Relaxed structures from a DFT study of an adatom of Br on free-standing monolayer 2H-MoS2

They can include metastable forms and reference structures, such as a clean host or a free molecule. Learned potentials proposed many of the starting structures, and made any amorphous part.

A slab (BrMo36S72, charge -1), relaxed in HSE06:
109
Lattice="18.902 0 0 -9.451 16.3696 0 0 0 19" pbc="T T F"
S 0.01 1.813 6.636
S 3.141 1.813 6.636
S 6.298 1.814 6.632
S 9.45 1.816 6.634
S 12.602 1.816 6.634
S 15.755 1.814 6.632
S -1.57 4.546 6.631
S 1.575 4.539 6.641
S 4.72 4.546 6.632
S 7.874 4.545 6.631
S 11.026 4.545 6.632
S 14.179 4.546 6.631
S -3.147 7.276 6.633
S 0.002 7.273 6.637
S 3.148 7.273 6.637
S 6.298 7.276 6.633
S 9.45 7.276 6.631
S 12.603 7.276 6.631
S -4.723 10.006 6.633
S -1.574 10.005 6.637
S 1.575 10.004 6.638
S 4.724 10.005 6.637
S 7.874 10.006 6.633
S 11.026 10.006 6.631
S -6.298 12.737 6.632
S -3.151 12.735 6.638
S 0 12.732 6.639
S 3.15 12.732 6.639
S 6.301 12.735 6.638
S 9.449 12.737 6.632
S -7.876 15.471 6.637
S -4.732 15.464 6.642
S -1.578 15.459 6.639
S 1.575 15.458 6.638
S 4.728 15.459 6.638
S 7.883 15.464 6.642
Mo 0.008 0.004 8.196
Mo 3.142 0.005 8.196
Mo 6.298 0 8.185
Mo 9.45 -0.001 8.184
Mo 12.602 -0.001 8.183
Mo 15.754 0 8.185
Mo -1.568 2.724 8.172
Mo 1.575 2.719 8.196
Mo 4.719 2.724 8.173
Mo 7.874 2.727 8.179
Mo 11.026 2.727 8.18
Mo 14.178 2.727 8.178
Mo -3.148 5.455 8.178
Mo 0.001 5.454 8.184
Mo 3.15 5.454 8.184
Mo 6.299 5.455 8.178
Mo 9.45 5.456 8.178
Mo 12.602 5.456 8.178
Mo -4.724 8.185 8.179
Mo -1.574 8.184 8.183
Mo 1.575 8.184 8.185
Mo 4.724 8.184 8.182
Mo 7.875 8.185 8.179
Mo 11.026 8.185 8.177
Mo -6.301 10.915 8.178
Mo -3.15 10.914 8.183
Mo 0 10.913 8.186
Mo 3.15 10.913 8.185
Mo 6.3 10.914 8.183
Mo 9.451 10.915 8.178
Mo -7.876 13.649 8.173
Mo -4.727 13.643 8.185
Mo -1.575 13.641 8.186
Mo 1.575 13.641 8.186
Mo 4.726 13.641 8.185
Mo 7.878 13.643 8.185
S 6.294 1.821 9.729
S 9.449 1.82 9.728
S 12.604 1.82 9.728
S 15.759 1.821 9.728
S -1.574 4.54 9.728
S 1.575 4.543 9.737
S 4.724 4.54 9.728
S 7.874 4.546 9.725
S 11.026 4.547 9.725
S 14.179 4.546 9.724
S -3.15 7.273 9.727
S 0 7.272 9.731
S 3.15 7.272 9.731
S 6.3 7.273 9.727
S 9.451 7.275 9.725
S 12.601 7.275 9.725
S -4.728 10.005 9.728
S -1.576 10.003 9.731
S 1.575 10.003 9.733
S 4.727 10.003 9.731
S 7.878 10.005 9.727
S 11.026 10.006 9.724
S -6.306 12.736 9.729
S -3.153 12.733 9.732
S 0 12.732 9.734
S 3.151 12.732 9.733
S 6.303 12.733 9.732
S 9.456 12.736 9.728
S -4.729 15.462 9.738
S -1.577 15.462 9.733
S 1.576 15.461 9.732
S 4.728 15.461 9.732
S 7.879 15.462 9.738
S 0.005 1.816 9.751
S 3.146 1.816 9.752
S -7.876 15.465 9.752
Br 1.58 0.909 12.369

A slab (BrMo36S72, charge -1), relaxed in HSE06:
109
Lattice="18.902 0 0 -9.451 16.3696 0 0 0 19" pbc="T T F"
S 0 1.815 6.571
S 3.145 1.816 6.577
S 6.299 1.817 6.576
S 9.451 1.817 6.577
S 12.604 1.817 6.576
S 15.757 1.816 6.577
S -1.573 4.544 6.577
S 1.574 4.544 6.577
S 4.723 4.547 6.576
S 7.875 4.547 6.577
S 11.027 4.547 6.577
S 14.179 4.547 6.576
S -3.149 7.275 6.578
S 0 7.275 6.577
S 3.149 7.275 6.578
S 6.3 7.276 6.577
S 9.451 7.277 6.576
S 12.603 7.276 6.577
S -4.725 10.005 6.578
S -1.575 10.004 6.578
S 1.575 10.004 6.578
S 4.726 10.005 6.577
S 7.875 10.006 6.576
S 11.027 10.006 6.576
S -6.303 12.735 6.577
S -3.151 12.732 6.578
S 0 12.732 6.578
S 3.151 12.732 6.577
S 6.303 12.735 6.577
S 9.451 12.738 6.577
S -7.879 15.462 6.571
S -4.729 15.46 6.577
S -1.576 15.459 6.578
S 1.577 15.459 6.578
S 4.73 15.46 6.577
S 7.879 15.462 6.57
Mo 0 0 8.127
Mo 6.298 0 8.124
Mo 9.451 -0.001 8.124
Mo 12.604 0 8.124
Mo -1.568 2.723 8.123
Mo 1.568 2.723 8.122
Mo 4.723 2.727 8.121
Mo 7.875 2.727 8.123
Mo 11.028 2.727 8.123
Mo 14.179 2.727 8.121
Mo -3.148 5.455 8.124
Mo 0 5.455 8.124
Mo 3.149 5.455 8.124
Mo 6.299 5.456 8.123
Mo 9.451 5.457 8.123
Mo 12.603 5.456 8.123
Mo -4.724 8.186 8.124
Mo -1.574 8.185 8.125
Mo 1.575 8.185 8.125
Mo 4.725 8.186 8.124
Mo 7.875 8.187 8.123
Mo 11.027 8.187 8.123
Mo -6.301 10.916 8.124
Mo -3.15 10.914 8.125
Mo 0 10.913 8.125
Mo 3.15 10.914 8.125
Mo 6.302 10.916 8.124
Mo 9.451 10.916 8.121
Mo -4.726 13.642 8.124
Mo -1.575 13.641 8.125
Mo 1.576 13.641 8.125
Mo 4.727 13.642 8.124
Mo -7.876 13.65 8.122
Mo 7.877 13.65 8.122
Mo -6.309 16.367 8.122
Mo 6.309 16.366 8.122
S 0 1.805 9.685
S 3.145 1.816 9.673
S 6.297 1.818 9.67
S 9.451 1.818 9.671
S 12.606 1.818 9.67
S 15.757 1.816 9.673
S -1.571 4.542 9.672
S 1.572 4.542 9.672
S 4.723 4.544 9.67
S 7.875 4.547 9.67
S 11.027 4.547 9.67
S 14.179 4.544 9.67
S -3.149 7.274 9.672
S 0 7.274 9.672
S 3.15 7.274 9.671
S 6.3 7.276 9.67
S 9.451 7.277 9.67
S 12.602 7.276 9.67
S -4.727 10.006 9.672
S -1.575 10.004 9.672
S 1.576 10.004 9.672
S 4.727 10.006 9.671
S 7.877 10.008 9.67
S 11.025 10.007 9.67
S -6.304 12.738 9.672
S -3.152 12.733 9.672
S 0 12.732 9.672
S 3.152 12.733 9.672
S 6.304 12.738 9.672
S 9.451 12.738 9.673
S -7.887 15.467 9.685
S -4.732 15.46 9.672
S -1.577 15.46 9.672
S 1.578 15.46 9.672
S 4.732 15.46 9.672
S 7.887 15.467 9.685
Br 9.445 16.353 12.43

A slab (BrMo36S72, charge +1), relaxed in HSE06:
109
Lattice="18.902 0 0 -9.451 16.3696 0 0 0 19" pbc="T T F"
S -0.006 1.824 6.926
S 3.157 1.824 6.926
S 6.302 1.819 6.92
S 9.452 1.82 6.91
S 12.601 1.82 6.91
S 15.751 1.819 6.92
S -1.577 4.549 6.915
S 1.575 4.544 6.92
S 4.728 4.549 6.915
S 7.877 4.547 6.91
S 11.026 4.547 6.908
S 14.175 4.547 6.91
S -3.151 7.275 6.91
S 0 7.274 6.911
S 3.151 7.274 6.911
S 6.301 7.275 6.91
S 9.452 7.274 6.91
S 12.6 7.274 6.91
S -4.725 10.001 6.915
S -1.576 10.004 6.911
S 1.575 10.004 6.91
S 4.727 10.004 6.911
S 7.875 10.001 6.915
S 11.026 10.003 6.92
S -6.299 12.724 6.926
S -3.153 12.734 6.92
S -0.001 12.733 6.911
S 3.151 12.733 6.911
S 6.304 12.734 6.92
S 9.45 12.724 6.926
S -4.718 15.463 6.926
S -1.572 15.461 6.915
S 1.575 15.461 6.91
S 4.723 15.461 6.915
S 7.868 15.463 6.926
S -7.876 15.46 6.975
Mo 3.191 0.023 8.49
Mo 6.312 -0.001 8.471
Mo 9.454 0.002 8.46
Mo 12.598 0.002 8.46
Mo 15.741 -0.001 8.471
Mo 18.862 0.023 8.49
Mo -1.58 2.739 8.471
Mo 1.575 2.729 8.475
Mo 4.73 2.739 8.471
Mo 7.88 2.73 8.461
Mo 11.026 2.729 8.457
Mo 14.173 2.73 8.461
Mo -0.002 5.459 8.463
Mo 3.153 5.459 8.463
Mo 6.304 5.458 8.46
Mo 9.452 5.456 8.457
Mo 12.6 5.456 8.457
Mo 15.748 5.458 8.46
Mo -1.576 8.184 8.459
Mo 1.575 8.185 8.459
Mo 4.726 8.184 8.459
Mo 7.876 8.181 8.46
Mo 11.026 8.18 8.461
Mo 14.176 8.181 8.46
Mo -6.294 10.904 8.471
Mo -3.15 10.91 8.463
Mo 0 10.913 8.459
Mo 3.15 10.913 8.459
Mo 6.3 10.91 8.463
Mo 9.445 10.904 8.471
Mo -4.725 13.641 8.475
Mo -1.572 13.642 8.463
Mo 1.575 13.642 8.459
Mo 4.723 13.642 8.463
Mo 7.875 13.641 8.475
Mo 11.026 13.595 8.491
S -7.875 15.461 9.925
S -0.015 1.848 10.027
S 3.165 1.848 10.027
S 6.313 1.826 10.015
S 9.455 1.821 10.008
S 12.597 1.821 10.008
S 15.74 1.826 10.015
S 7.88 4.55 10.008
S 11.026 4.547 10.006
S 14.172 4.55 10.008
S -1.582 4.561 10.013
S 1.575 4.557 10.014
S 4.732 4.561 10.013
S -3.151 7.275 10.008
S 0 7.279 10.008
S 3.151 7.279 10.008
S 6.301 7.275 10.008
S 9.451 7.27 10.008
S 12.602 7.27 10.008
S -4.717 9.991 10.013
S -1.572 10.002 10.009
S 1.575 10.004 10.006
S 4.723 10.002 10.008
S 7.868 9.991 10.013
S 11.026 9.989 10.016
S -6.283 12.704 10.027
S -3.142 12.727 10.014
S 0.003 12.73 10.008
S 3.147 12.73 10.009
S 6.293 12.727 10.014
S 9.434 12.704 10.027
S -4.693 15.459 10.027
S -1.56 15.459 10.013
S 1.575 15.46 10.008
S 4.711 15.459 10.013
S 7.843 15.459 10.027
Br -7.875 15.464 12.092

A slab (BrMo36S72, net moment 1 μB), relaxed in HSE06:
109
Lattice="18.902 0 0 -9.451 16.3696 0 0 0 19" pbc="T T F"
S -0.015 1.81 6.647
S 6.287 1.81 6.647
S 9.437 1.81 6.645
S 12.587 1.81 6.645
S 15.737 1.81 6.646
S -1.589 4.538 6.646
S 1.56 4.539 6.647
S 4.712 4.539 6.647
S 7.861 4.538 6.646
S 11.012 4.538 6.644
S 14.162 4.538 6.644
S -3.165 7.267 6.644
S -0.014 7.267 6.645
S 3.136 7.266 6.647
S 6.286 7.267 6.645
S 9.436 7.267 6.644
S 12.587 7.267 6.644
S -4.74 9.995 6.644
S -1.589 9.995 6.645
S 1.561 9.995 6.645
S 4.711 9.995 6.645
S 7.861 9.995 6.645
S 11.012 9.995 6.644
S -6.315 12.724 6.646
S -3.164 12.723 6.646
S -0.015 12.723 6.645
S 3.136 12.723 6.645
S 6.286 12.723 6.646
S 9.436 12.723 6.646
S -7.891 15.45 6.647
S -4.74 15.45 6.647
S -1.591 15.452 6.647
S 1.56 15.451 6.645
S 4.711 15.451 6.645
S 7.862 15.452 6.647
S 3.136 1.81 6.653
Mo 1.553 2.724 8.198
Mo 4.719 2.724 8.198
Mo 7.863 2.719 8.194
Mo 11.012 2.72 8.192
Mo 14.161 2.72 8.192
Mo 17.31 2.719 8.194
Mo -0.015 5.45 8.194
Mo 3.136 5.447 8.196
Mo 6.286 5.45 8.194
Mo 9.437 5.448 8.192
Mo 12.587 5.448 8.192
Mo 15.737 5.448 8.192
Mo -1.59 8.176 8.192
Mo 1.56 8.176 8.193
Mo 4.711 8.176 8.193
Mo 7.862 8.176 8.192
Mo 11.012 8.176 8.192
Mo 14.162 8.176 8.192
Mo -3.165 10.904 8.192
Mo -0.014 10.904 8.193
Mo 3.136 10.904 8.193
Mo 6.286 10.904 8.193
Mo 9.436 10.904 8.192
Mo 12.587 10.904 8.192
Mo -4.738 13.631 8.194
Mo -1.59 13.632 8.194
Mo 1.561 13.633 8.193
Mo 4.711 13.633 8.193
Mo 7.861 13.632 8.194
Mo 11.01 13.631 8.194
Mo -6.315 16.352 8.198
Mo -3.165 16.361 8.196
Mo -0.014 16.361 8.194
Mo 3.136 16.361 8.193
Mo 6.286 16.361 8.194
Mo 9.437 16.361 8.196
S -0.021 1.81 9.745
S 3.136 1.811 9.714
S 6.293 1.81 9.745
S 9.439 1.81 9.741
S 12.587 1.81 9.74
S 15.735 1.81 9.741
S -1.591 4.539 9.741
S 1.557 4.545 9.745
S 4.714 4.545 9.745
S 7.863 4.539 9.741
S 11.012 4.539 9.74
S 14.161 4.539 9.74
S -3.165 7.267 9.74
S -0.016 7.269 9.741
S 3.136 7.268 9.742
S 6.287 7.269 9.741
S 9.437 7.267 9.74
S 12.587 7.267 9.739
S -4.74 9.994 9.74
S -1.59 9.995 9.74
S 1.561 9.995 9.741
S 4.711 9.995 9.741
S 7.861 9.995 9.74
S 11.012 9.994 9.74
S -6.315 12.721 9.741
S -3.164 12.721 9.741
S -0.014 12.723 9.741
S 3.136 12.723 9.741
S 6.286 12.723 9.741
S 9.435 12.721 9.741
S -7.894 15.445 9.745
S -4.736 15.445 9.745
S -1.589 15.451 9.742
S 1.561 15.451 9.741
S 4.711 15.451 9.741
S 7.86 15.451 9.742
Br 3.141 1.842 12.356

A slab (BrMo36S72, net moment 1 μB), relaxed in HSE06:
109
Lattice="18.902 0 0 -9.451 16.3696 0 0 0 19" pbc="T T F"
S 3.151 1.819 6.647
S 6.301 1.819 6.645
S 9.451 1.819 6.645
S 12.601 1.819 6.646
S 15.751 1.819 6.647
S -1.576 4.548 6.647
S 1.576 4.548 6.647
S 4.725 4.547 6.646
S 7.876 4.547 6.645
S 11.026 4.547 6.645
S 14.177 4.547 6.646
S -3.15 7.276 6.646
S 0 7.274 6.647
S 3.15 7.276 6.645
S 6.301 7.275 6.644
S 9.451 7.275 6.644
S 12.601 7.275 6.645
S -4.725 10.004 6.645
S -1.575 10.004 6.646
S 1.575 10.004 6.646
S 4.725 10.004 6.645
S 7.876 10.004 6.644
S 11.026 10.004 6.644
S -6.3 12.732 6.645
S -3.15 12.732 6.646
S 0 12.732 6.646
S 3.15 12.732 6.646
S 6.3 12.732 6.645
S 9.451 12.732 6.646
S -7.876 15.459 6.647
S -4.726 15.461 6.647
S -1.575 15.46 6.646
S 1.575 15.46 6.646
S 4.726 15.461 6.647
S 7.875 15.459 6.647
S 0 1.819 6.653
Mo 3.15 0 8.195
Mo 6.301 0 8.194
Mo 9.451 0 8.193
Mo 12.601 0 8.194
Mo 15.752 0 8.196
Mo 1.583 2.733 8.198
Mo 4.728 2.728 8.194
Mo 7.876 2.728 8.193
Mo 11.026 2.728 8.193
Mo 14.175 2.728 8.194
Mo 17.319 2.733 8.198
Mo -3.151 5.459 8.194
Mo 0 5.456 8.196
Mo 3.151 5.459 8.194
Mo 6.301 5.457 8.192
Mo 9.451 5.457 8.192
Mo 12.601 5.457 8.193
Mo -4.726 8.185 8.193
Mo -1.576 8.185 8.194
Mo 1.575 8.185 8.194
Mo 4.726 8.185 8.193
Mo 7.876 8.185 8.192
Mo 11.026 8.185 8.192
Mo -6.301 10.913 8.193
Mo -3.15 10.913 8.193
Mo 0 10.913 8.193
Mo 3.15 10.913 8.193
Mo 6.301 10.913 8.193
Mo 9.451 10.913 8.192
Mo -7.874 13.64 8.194
Mo -4.725 13.641 8.194
Mo -1.575 13.641 8.193
Mo 1.575 13.641 8.193
Mo 4.725 13.641 8.194
Mo 7.874 13.64 8.194
Mo 9.451 16.361 8.198
S 0 1.819 9.714
S 3.157 1.819 9.745
S 6.303 1.819 9.741
S 9.451 1.819 9.741
S 12.599 1.819 9.741
S 15.745 1.819 9.745
S 4.727 4.548 9.741
S 7.876 4.548 9.74
S 11.026 4.548 9.74
S 14.175 4.548 9.741
S -1.579 4.553 9.745
S 1.579 4.553 9.745
S -3.151 7.277 9.741
S 0 7.276 9.742
S 3.151 7.277 9.741
S 6.301 7.276 9.74
S 9.451 7.275 9.74
S 12.601 7.276 9.74
S -4.726 10.004 9.741
S -1.575 10.004 9.741
S 1.575 10.004 9.741
S 4.726 10.004 9.74
S 7.876 10.003 9.74
S 11.026 10.003 9.74
S -6.299 12.73 9.741
S -3.15 12.732 9.741
S 0 12.732 9.741
S 3.15 12.732 9.741
S 6.299 12.73 9.741
S 9.451 12.73 9.741
S -7.872 15.454 9.745
S -4.725 15.46 9.742
S -1.575 15.46 9.741
S 1.575 15.46 9.741
S 4.725 15.46 9.742
S 7.872 15.454 9.745
Br 0.005 1.816 12.356

A slab (BrMo36S72, charge -1), relaxed in HSE06:
109
Lattice="18.902 0 0 -9.451 16.3696 0 0 0 19" pbc="T T F"
S 0.01 1.797 6.637
S 3.141 1.796 6.637
S 6.297 1.798 6.632
S 9.45 1.799 6.633
S 12.602 1.799 6.633
S 15.755 1.798 6.632
S -1.57 4.53 6.632
S 1.575 4.522 6.642
S 4.72 4.53 6.632
S 7.874 4.529 6.631
S 11.026 4.529 6.631
S 14.179 4.529 6.631
S -3.147 7.259 6.633
S 0.002 7.256 6.637
S 3.148 7.256 6.637
S 6.298 7.259 6.633
S 9.45 7.259 6.631
S 12.603 7.26 6.631
S -4.723 9.989 6.633
S -1.574 9.988 6.636
S 1.575 9.987 6.638
S 4.724 9.988 6.636
S 7.874 9.989 6.632
S 11.026 9.99 6.631
S -6.298 12.72 6.632
S -3.151 12.719 6.637
S 0 12.715 6.638
S 3.151 12.715 6.638
S 6.302 12.719 6.637
S 9.449 12.72 6.632
S -4.733 15.448 6.642
S -1.578 15.443 6.637
S 1.575 15.442 6.636
S 4.729 15.443 6.637
S 7.883 15.448 6.642
S -7.875 15.454 6.637
Mo 1.575 2.702 8.196
Mo 4.719 2.708 8.173
Mo 7.874 2.71 8.178
Mo 11.026 2.71 8.179
Mo 14.179 2.71 8.177
Mo 17.333 2.708 8.173
Mo 0.001 5.437 8.184
Mo 3.15 5.437 8.185
Mo 6.299 5.439 8.178
Mo 9.45 5.439 8.177
Mo 12.602 5.439 8.177
Mo 15.754 5.439 8.177
Mo -1.574 8.168 8.182
Mo 1.575 8.168 8.185
Mo 4.724 8.168 8.182
Mo 7.875 8.169 8.178
Mo 11.026 8.169 8.177
Mo 14.178 8.169 8.179
Mo -3.15 10.898 8.182
Mo 0 10.897 8.185
Mo 3.15 10.897 8.184
Mo 6.3 10.898 8.182
Mo 9.451 10.899 8.178
Mo 12.602 10.899 8.178
Mo -4.727 13.627 8.185
Mo -1.575 13.625 8.185
Mo 1.575 13.624 8.185
Mo 4.726 13.625 8.185
Mo 7.878 13.627 8.184
Mo 11.026 13.632 8.173
Mo -9.443 16.357 8.196
Mo -6.308 16.357 8.197
Mo -3.153 16.354 8.185
Mo -0.001 16.352 8.182
Mo 3.151 16.352 8.182
Mo 6.303 16.354 8.184
S 6.295 1.804 9.728
S 9.449 1.803 9.727
S 12.604 1.803 9.727
S 15.758 1.805 9.728
S -1.574 4.524 9.728
S 1.575 4.527 9.738
S 4.725 4.524 9.728
S 7.874 4.53 9.724
S 11.026 4.531 9.724
S 14.179 4.529 9.724
S -3.15 7.256 9.727
S 0 7.256 9.731
S 3.151 7.256 9.731
S 6.301 7.257 9.727
S 9.451 7.259 9.724
S 12.601 7.259 9.724
S -4.727 9.988 9.727
S -1.576 9.986 9.73
S 1.575 9.986 9.732
S 4.727 9.987 9.73
S 7.878 9.988 9.727
S 11.026 9.989 9.724
S -6.306 12.72 9.728
S -3.152 12.716 9.731
S 0 12.715 9.732
S 3.151 12.715 9.732
S 6.303 12.716 9.731
S 9.456 12.72 9.728
S -4.728 15.445 9.738
S -1.577 15.445 9.732
S 1.575 15.445 9.73
S 4.728 15.445 9.731
S 7.879 15.445 9.738
S 0.004 1.8 9.751
S 3.146 1.8 9.752
S -7.876 15.448 9.752
Br 1.569 0.889 12.369

A slab (BrMo36S72, charge +1), relaxed in rev-vdW-DF2:
109
Lattice="19.0201 0 0 -9.5101 16.4719 0 0 0 19" pbc="T T F"
S 0 1.83 6.917
S 3.178 1.831 6.882
S 6.343 1.831 6.873
S 9.51 1.832 6.868
S 12.677 1.831 6.873
S 15.843 1.831 6.882
S -1.59 4.582 6.882
S 1.59 4.582 6.882
S 4.756 4.576 6.878
S 7.926 4.577 6.868
S 11.095 4.577 6.868
S 14.264 4.576 6.878
S -3.172 7.323 6.873
S 0 7.318 6.878
S 3.173 7.323 6.873
S 6.342 7.32 6.868
S 9.51 7.321 6.867
S 12.678 7.321 6.868
S -4.756 10.066 6.869
S -1.586 10.065 6.87
S 1.586 10.065 6.87
S 4.756 10.066 6.869
S 7.926 10.065 6.869
S 11.094 10.065 6.869
S -6.339 12.808 6.874
S -3.172 12.812 6.87
S 0 12.812 6.869
S 3.172 12.812 6.87
S 6.34 12.808 6.874
S 9.51 12.811 6.879
S -7.922 15.549 6.883
S 7.922 15.549 6.883
S -4.757 15.558 6.878
S -1.586 15.558 6.87
S 1.586 15.558 6.87
S 4.758 15.558 6.879
Mo 6.343 0.001 8.442
Mo 9.51 0.001 8.438
Mo 12.678 0.001 8.442
Mo 4.766 2.744 8.449
Mo 7.928 2.748 8.438
Mo 11.092 2.748 8.438
Mo 14.255 2.744 8.448
Mo -3.174 5.5 8.448
Mo 3.175 5.5 8.449
Mo 6.344 5.493 8.44
Mo 9.51 5.492 8.436
Mo 12.676 5.493 8.44
Mo -1.587 8.238 8.442
Mo 1.587 8.238 8.442
Mo 4.759 8.237 8.438
Mo 7.926 8.235 8.436
Mo 11.094 8.235 8.436
Mo 14.261 8.237 8.438
Mo -3.171 10.981 8.438
Mo 0 10.981 8.437
Mo 3.171 10.981 8.438
Mo 6.341 10.977 8.439
Mo 9.51 10.977 8.441
Mo 12.679 10.977 8.439
Mo -7.919 13.718 8.449
Mo -4.755 13.724 8.442
Mo -1.585 13.727 8.437
Mo 1.585 13.727 8.437
Mo 4.755 13.724 8.443
Mo 7.919 13.718 8.45
Mo 3.171 0 8.453
Mo 15.85 0 8.452
Mo 1.623 2.767 8.464
Mo 17.398 2.767 8.464
Mo 0 5.492 8.452
Mo 9.51 16.429 8.465
S 0.001 1.83 9.905
S 3.2 1.829 10.023
S 6.354 1.83 10.012
S 9.51 1.831 10.007
S 12.666 1.83 10.012
S 15.821 1.83 10.023
S -1.599 4.602 10.023
S 1.599 4.601 10.023
S 4.766 4.582 10.014
S 7.929 4.578 10.007
S 11.091 4.578 10.007
S 14.254 4.582 10.013
S -3.176 7.333 10.012
S 0 7.329 10.014
S 3.177 7.334 10.012
S 6.344 7.323 10.007
S 9.51 7.321 10.005
S 12.676 7.323 10.007
S -4.756 10.066 10.007
S -1.585 10.069 10.007
S 1.585 10.069 10.007
S 4.756 10.066 10.007
S 7.925 10.061 10.008
S 11.095 10.061 10.008
S -6.332 12.799 10.012
S -3.167 12.809 10.008
S 0 12.811 10.005
S 3.167 12.81 10.008
S 6.332 12.799 10.013
S 9.51 12.799 10.015
S -7.909 15.532 10.023
S 7.91 15.533 10.024
S -4.747 15.552 10.014
S -1.582 15.555 10.007
S 1.582 15.556 10.007
S 4.748 15.553 10.014
Br 0.003 1.83 12.133

A slab (BrMo36S72, net moment 1 μB), relaxed in rev-vdW-DF2:
109
Lattice="19.0201 0 0 -9.5101 16.4719 0 0 0 19" pbc="T T F"
S -0.002 1.833 6.655
S 3.171 1.834 6.654
S 6.341 1.831 6.657
S 9.51 1.831 6.657
S 12.679 1.83 6.657
S 15.849 1.83 6.658
S -1.585 4.577 6.658
S 1.585 4.576 6.659
S 4.755 4.578 6.658
S 7.925 4.577 6.657
S 11.095 4.576 6.658
S 14.264 4.575 6.658
S -3.169 7.32 6.658
S 0.001 7.321 6.659
S 3.17 7.322 6.659
S 6.34 7.322 6.658
S 9.51 7.321 6.658
S 12.68 7.32 6.658
S -4.753 10.064 6.657
S -1.584 10.065 6.659
S 1.585 10.066 6.659
S 4.755 10.067 6.659
S 7.924 10.066 6.658
S 11.096 10.066 6.658
S -6.337 12.809 6.654
S -3.17 12.811 6.659
S 0 12.811 6.658
S 3.17 12.811 6.659
S 6.34 12.812 6.659
S 9.509 12.809 6.654
S -7.925 15.557 6.65
S -4.751 15.556 6.654
S -1.583 15.556 6.657
S 1.584 15.556 6.658
S 4.753 15.556 6.657
S 7.922 15.556 6.655
Mo 3.177 0.004 8.221
Mo 6.343 0 8.224
Mo 9.51 0.001 8.225
Mo 12.679 0 8.225
Mo 15.847 -0.001 8.225
Mo 19.014 0.004 8.223
Mo -1.586 2.747 8.225
Mo 1.584 2.744 8.225
Mo 4.755 2.748 8.225
Mo 7.925 2.746 8.225
Mo 11.095 2.746 8.225
Mo 14.264 2.745 8.225
Mo -3.171 5.49 8.226
Mo -0.001 5.49 8.227
Mo 3.17 5.491 8.227
Mo 6.34 5.492 8.226
Mo 9.51 5.491 8.225
Mo 12.68 5.49 8.225
Mo -4.755 8.235 8.226
Mo -1.585 8.235 8.227
Mo 1.585 8.236 8.227
Mo 4.755 8.236 8.227
Mo 7.925 8.236 8.226
Mo 11.095 8.235 8.225
Mo -6.337 10.979 8.224
Mo -3.169 10.98 8.226
Mo 0 10.981 8.226
Mo 3.17 10.981 8.227
Mo 6.34 10.981 8.227
Mo 9.509 10.98 8.225
Mo -4.756 13.728 8.225
Mo -1.585 13.727 8.226
Mo 1.585 13.727 8.226
Mo 4.755 13.727 8.226
Mo 7.927 13.727 8.225
Mo 11.096 13.719 8.222
S -7.924 15.557 9.745
S -0.003 1.834 9.795
S 3.173 1.834 9.794
S 6.341 1.831 9.793
S 9.509 1.831 9.793
S 12.679 1.831 9.793
S 15.849 1.83 9.793
S -1.586 4.576 9.794
S 1.585 4.574 9.795
S 4.756 4.577 9.794
S 7.925 4.576 9.793
S 11.094 4.576 9.793
S 14.264 4.575 9.793
S -3.17 7.32 9.794
S 0 7.32 9.795
S 3.17 7.321 9.795
S 6.341 7.321 9.794
S 9.51 7.321 9.793
S 12.68 7.32 9.794
S -4.754 10.064 9.794
S -1.585 10.065 9.794
S 1.585 10.066 9.794
S 4.755 10.067 9.795
S 7.925 10.066 9.794
S 11.096 10.066 9.793
S -6.337 12.806 9.794
S -3.17 12.811 9.794
S 0 12.811 9.794
S 3.17 12.812 9.794
S 6.341 12.812 9.794
S 9.509 12.807 9.795
S -4.75 15.558 9.794
S -1.584 15.557 9.794
S 1.584 15.557 9.793
S 4.753 15.557 9.794
S 7.92 15.557 9.794
Br -7.897 15.556 12.35
